Relaxed structures: Pm-3m HfRu(110) on I41/amd YVO4(100)

6 cells of HfRu(110) on 2 of YVO4(100), with [001] along [001]; the film is strained by +4.0% and −2.4% in the plane and −1.0% along its normal. The learned potential PET-MAD placed the film on the substrate, for up to three pairs of terminations. DFT then relaxed up to 6 Å on each side of the interface, with the rest of the substrate held and the rest of the film rigid, and the same atoms of each slab alone.

The interface (36 Hf, 96 O, 36 Ru, 24 V and 24 Y atoms), relaxed in r2SCAN+rVV10:
216
Lattice="6.2837 0 0 0 14.2078 0 0 0 48" pbc="T T F"
O 5.881 0.001 7.434
O 5.119 3.547 7.433
O 5.881 7.105 7.434
O 5.119 10.651 7.433
O 3.581 1.297 8.568
O 1.136 2.249 8.566
V 6.276 3.55 8.619
O 1.136 4.851 8.561
O 3.584 5.801 8.565
V 4.726 7.101 8.621
O 3.581 8.401 8.568
O 1.136 9.353 8.566
V 6.276 10.654 8.619
O 1.136 11.954 8.561
O 3.584 12.904 8.565
V 4.726 14.205 8.621
Y 3.182 3.549 8.758
Y 1.534 7.101 8.758
Y 3.182 10.652 8.758
Y 1.534 14.205 8.758
O 5.217 3.552 9.997
O 5.785 7.098 9.998
O 5.217 10.656 9.997
O 5.785 14.202 9.998
O 2.678 3.553 10.935
O 2.038 7.1 10.936
O 2.678 10.656 10.935
O 2.038 14.204 10.936
V 3.14 0 12.247
Y 6.272 -0.001 12.223
O 4.229 1.308 12.25
O 0.488 2.243 12.25
V 1.575 3.552 12.246
Y 4.727 3.552 12.221
V 3.14 7.104 12.247
Y 6.272 7.103 12.223
O 4.229 8.412 12.25
O 0.488 9.347 12.25
V 1.575 10.656 12.246
Y 4.727 10.656 12.221
O 0.484 4.859 12.251
O 4.228 5.795 12.255
O 0.484 11.963 12.251
O 4.228 12.899 12.255
O 2.048 0 13.551
O 2.665 3.552 13.551
O 2.048 7.104 13.551
O 2.665 10.656 13.551
O 5.807 0 14.476
O 5.189 3.552 14.476
O 5.807 7.104 14.476
O 5.189 10.656 14.476
Y 1.571 0 15.79
V 4.713 0 15.79
O 3.619 1.313 15.79
O 1.094 2.239 15.79
V 0 3.552 15.79
Y 3.142 3.552 15.79
O 1.094 4.865 15.79
O 3.619 5.79 15.79
Y 1.571 7.104 15.79
V 4.713 7.104 15.79
O 3.619 8.417 15.79
O 1.094 9.342 15.79
V 0 10.656 15.79
Y 3.142 10.656 15.79
O 1.094 11.969 15.79
O 3.619 12.894 15.79
O 5.807 0 17.103
O 5.189 3.552 17.103
O 5.807 7.104 17.103
O 5.189 10.656 17.103
O 2.048 0 18.028
O 2.665 3.552 18.028
O 2.048 7.104 18.028
O 2.665 10.656 18.028
Y 0 0 19.342
V 3.142 0 19.342
O 4.236 1.313 19.342
O 0.477 2.239 19.342
V 1.571 3.552 19.342
Y 4.713 3.552 19.342
O 0.477 4.865 19.342
O 4.236 5.79 19.342
Y 0 7.104 19.342
V 3.142 7.104 19.342
O 4.236 8.417 19.342
O 0.477 9.342 19.342
V 1.571 10.656 19.342
Y 4.713 10.656 19.342
O 0.477 11.969 19.342
O 4.236 12.894 19.342
O 2.048 0 20.655
O 2.665 3.552 20.655
O 2.048 7.104 20.655
O 2.665 10.656 20.655
O 5.807 0 21.58
O 5.189 3.552 21.58
O 5.807 7.104 21.58
O 5.189 10.656 21.58
V 0.067 3.588 22.828
O 1.173 4.888 22.816
O 3.547 12.883 22.814
V 4.648 14.181 22.829
O 3.598 1.311 22.903
O 1.114 2.249 22.903
Y 3.198 3.573 22.852
O 3.665 5.821 22.939
V 4.766 7.121 22.928
O 1.102 9.329 22.937
V 6.269 10.632 22.894
Y 3.108 10.653 22.936
O 1.064 11.944 22.888
Y 1.517 14.19 22.851
Y 1.64 7.107 22.967
O 3.642 8.418 22.983
O 5.287 3.679 24.15
O 5.883 7.108 24.241
O 5.169 10.645 24.211
O 5.712 14.086 24.152
O 2.786 3.724 25.088
O 1.924 14.06 25.088
O 2.671 10.815 25.246
O 2.032 6.977 25.457
O 4.198 1.38 26.056
O 0.509 2.193 26.053
Y 6.174 0.061 26.277
V 3.052 0.153 26.324
V 1.639 3.437 26.317
Y 4.811 3.512 26.274
Y 4.744 10.755 26.42
O 0.394 12.086 26.425
O 4.355 5.722 26.459
Y 0.006 7.058 26.5
V 1.583 10.801 26.609
V 3.197 6.984 26.746
O 4.334 8.369 26.785
O 0.466 9.464 26.764
O 0.518 4.734 26.85
O 4.153 13.045 26.88
O 2.045 0.248 27.838
O 2.624 3.367 27.837
O 2.914 10.372 27.764
O 2.089 7.941 28.018
Hf 0.716 4.304 29.059
Hf 3.852 8.893 29.059
Hf 3.934 13.579 29.085
Hf 0.66 8.978 29.193
Hf 3.881 4.242 29.349
Ru 2.318 1.823 29.378
Ru 5.458 1.826 29.367
Ru 2.29 6.45 29.402
Ru 2.353 11.434 29.437
Hf 0.764 13.632 29.372
Ru 5.451 6.577 29.456
Ru 5.454 11.322 29.487
Hf 3.896 1.8 31.48
Hf 0.724 1.868 31.478
Ru 2.301 4.184 31.522
Ru 5.455 4.205 31.547
Hf 0.707 6.56 31.535
Hf 3.861 6.598 31.528
Ru 2.292 8.911 31.503
Ru 5.427 8.935 31.533
Hf 3.888 11.293 31.544
Ru 2.311 13.682 31.544
Hf 0.737 11.28 31.553
Ru 5.444 13.671 31.561
Ru 2.305 1.834 33.794
Ru 5.447 1.834 33.804
Hf 0.73 4.188 33.785
Hf 3.872 4.185 33.774
Ru 2.3 6.564 33.806
Ru 5.441 6.561 33.813
Hf 0.727 8.927 33.782
Hf 3.873 8.934 33.784
Ru 2.305 11.304 33.813
Ru 5.445 11.299 33.822
Hf 0.734 13.69 33.78
Hf 3.878 13.68 33.787
Hf 0.732 1.83 36.035
Hf 3.874 1.83 36.035
Ru 2.303 4.198 36.035
Ru 5.445 4.198 36.035
Hf 0.732 6.566 36.035
Hf 3.874 6.566 36.035
Ru 2.303 8.934 36.035
Ru 5.445 8.934 36.035
Hf 0.732 11.302 36.035
Hf 3.874 11.302 36.035
Ru 2.303 13.67 36.035
Ru 5.445 13.67 36.035
Ru 2.303 1.827 38.307
Ru 5.445 1.827 38.307
Hf 0.736 4.196 38.343
Hf 3.878 4.196 38.343
Ru 2.303 6.563 38.307
Ru 5.445 6.563 38.307
Hf 0.736 8.932 38.343
Hf 3.878 8.932 38.343
Ru 2.303 11.299 38.307
Ru 5.445 11.299 38.307
Hf 0.736 13.668 38.343
Hf 3.878 13.668 38.343
Ru 2.308 4.188 40.39
Ru 5.449 4.188 40.39
Ru 2.308 8.924 40.39
Ru 5.449 8.924 40.39
Ru 2.308 13.66 40.39
Ru 5.449 13.66 40.39
Hf 0.737 1.828 40.578
Hf 3.879 1.828 40.578
Hf 0.737 6.564 40.578
Hf 3.879 6.564 40.578
Hf 0.737 11.299 40.578
Hf 3.879 11.299 40.578

The strained slab of Pm-3m HfRu(110) alone (36 Hf and 36 Ru atoms), relaxed in r2SCAN+rVV10:
72
Lattice="6.2837 0 0 0 14.2078 0 0 0 25.6" pbc="T T F"
Hf 0.729 4.204 7.168
Hf 3.87 4.205 7.168
Hf 0.729 8.94 7.168
Hf 3.87 8.942 7.168
Hf 0.728 13.678 7.169
Hf 3.87 13.678 7.168
Ru 2.299 1.844 7.326
Ru 5.441 1.842 7.326
Ru 2.3 6.579 7.326
Ru 5.441 6.579 7.325
Ru 2.299 11.311 7.326
Ru 5.441 11.315 7.326
Hf 0.728 1.839 9.401
Hf 3.87 1.839 9.401
Ru 2.299 4.208 9.419
Ru 5.441 4.208 9.419
Hf 0.729 6.574 9.4
Hf 3.87 6.575 9.4
Ru 2.299 8.943 9.42
Ru 5.441 8.944 9.419
Hf 0.728 11.31 9.4
Hf 3.87 11.311 9.4
Ru 2.299 13.68 9.419
Ru 5.441 13.68 9.419
Ru 2.299 1.839 11.696
Ru 5.44 1.839 11.696
Hf 0.728 4.207 11.678
Hf 3.87 4.207 11.678
Ru 2.299 6.575 11.696
Ru 5.44 6.575 11.696
Hf 0.728 8.943 11.678
Hf 3.87 8.943 11.678
Ru 2.299 11.311 11.696
Ru 5.441 11.311 11.696
Hf 0.728 13.679 11.678
Hf 3.87 13.679 11.678
Hf 0.728 1.838 13.923
Hf 3.869 1.838 13.923
Ru 2.299 4.206 13.923
Ru 5.44 4.206 13.923
Hf 0.728 6.574 13.923
Hf 3.869 6.574 13.923
Ru 2.299 8.942 13.923
Ru 5.44 8.942 13.923
Hf 0.728 11.31 13.923
Hf 3.869 11.31 13.923
Ru 2.299 13.678 13.923
Ru 5.44 13.678 13.923
Ru 2.299 1.835 16.196
Ru 5.441 1.835 16.196
Hf 0.732 4.204 16.231
Hf 3.874 4.204 16.231
Ru 2.299 6.572 16.196
Ru 5.441 6.572 16.196
Hf 0.732 8.94 16.231
Hf 3.874 8.94 16.231
Ru 2.299 11.307 16.196
Ru 5.441 11.307 16.196
Hf 0.732 13.676 16.231
Hf 3.874 13.676 16.231
Ru 2.304 4.196 18.279
Ru 5.445 4.196 18.279
Ru 2.304 8.932 18.279
Ru 5.445 8.932 18.279
Ru 2.304 13.668 18.279
Ru 5.445 13.668 18.279
Hf 0.733 1.836 18.466
Hf 3.875 1.836 18.466
Hf 0.733 6.572 18.466
Hf 3.875 6.572 18.466
Hf 0.733 11.307 18.466
Hf 3.875 11.307 18.466
